Relaxed structures: In0.625Ga0.375Sb/AlAs0.25Sb0.75 on In0.25Al0.75Sb(001)

Each layer is strained to the substrate's lattice, and an alloy is one quasirandom cell.

A superlattice of the two layers (Al24As6Ga7In17Sb42), relaxed in r2SCAN:
96
Lattice="8.8459 0 0 0 8.8459 0 0 0 36.9223" pbc="T T T"
In 0.048 4.341 0.709
Ga 4.379 4.426 0.744
In 0.013 0.08 0.765
In 4.412 8.836 0.869
Sb 6.543 4.415 2.263
Sb 2.308 4.412 2.373
Sb 2.182 0.009 2.521
Sb 6.666 0.012 2.476
In 6.625 6.568 4.049
In 6.594 2.282 4.07
In 2.227 6.586 4.133
In 2.256 2.258 4.155
Sb 8.813 2.326 5.753
Sb 8.814 6.522 5.766
Sb 4.462 6.631 5.826
Sb 4.462 2.217 5.866
In 8.798 0.005 7.33
Ga 4.459 4.434 7.328
Ga 8.797 4.42 7.342
Ga 4.473 8.837 7.333
Sb 2.209 4.425 8.731
Sb 2.316 -0.001 8.837
Sb 6.622 4.425 8.898
Sb 6.531 8.845 9.004
Ga 6.593 2.249 10.454
In 2.25 2.254 10.471
In 2.248 6.593 10.471
Ga 6.594 6.598 10.453
Sb 8.744 2.22 11.987
Sb 8.743 6.627 11.98
Sb 4.525 2.326 12.107
Sb 4.525 6.521 12.102
In 4.466 -0.001 13.664
Ga 4.495 4.426 13.72
In 8.791 4.428 13.697
In 8.797 8.842 13.668
Sb 2.308 4.429 15.216
Sb 2.213 8.839 15.296
Sb 6.551 4.43 15.386
Sb 6.627 8.839 15.403
In 2.232 2.236 16.946
In 2.25 6.609 16.968
In 6.614 2.202 17.078
In 6.6 6.646 17.101
Sb 0.047 2.206 18.692
Sb 4.373 2.19 18.741
Sb 0.049 6.646 18.691
Sb 4.374 6.656 18.793
Al 0.022 4.428 20.15
Al 0.125 -0.001 20.211
Al 4.401 4.398 20.214
Al 4.289 0.027 20.3
Sb 6.663 0.014 21.628
As 2.173 0.018 21.686
Sb 2.183 4.413 21.698
Sb 6.662 4.406 21.655
Al 2.101 2.11 23.11
Al 6.647 6.645 23.116
Al 2.192 6.748 23.06
Al 6.757 2.196 23.165
As 0.017 2.188 24.538
Sb 4.417 2.191 24.509
Sb 0.011 6.649 24.605
Sb 4.407 6.654 24.579
Al 8.844 0.134 25.98
Al 0.014 4.282 25.956
Al 4.411 4.386 26.028
Al 4.427 0.036 26.058
Sb 2.193 0.06 27.507
Sb 6.654 0.058 27.515
Sb 2.193 4.359 27.507
Sb 6.654 4.363 27.513
Al 2.193 6.634 28.902
Al 6.653 6.649 28.932
Al 2.21 2.207 29.095
Al 6.636 2.192 29.116
As 0.018 2.184 30.397
As 4.404 2.191 30.387
Sb 4.406 6.648 30.405
Sb 0.017 6.654 30.422
Al 0.01 4.298 31.729
Al 4.415 4.284 31.748
Al 0.097 0.12 31.834
Al 4.319 0.136 31.824
As 2.211 0.075 33.22
Sb 6.627 0.061 33.235
Sb 2.2 4.377 33.228
Sb 6.649 4.358 33.221
Al 2.225 6.754 34.534
Al 6.62 6.63 34.635
Al 2.129 2.121 34.698
Al 6.737 2.211 34.807
Sb 0.031 6.661 36.037
As 0.039 2.184 36.075
Sb 4.391 6.589 36.112
Sb 4.401 2.256 36.161
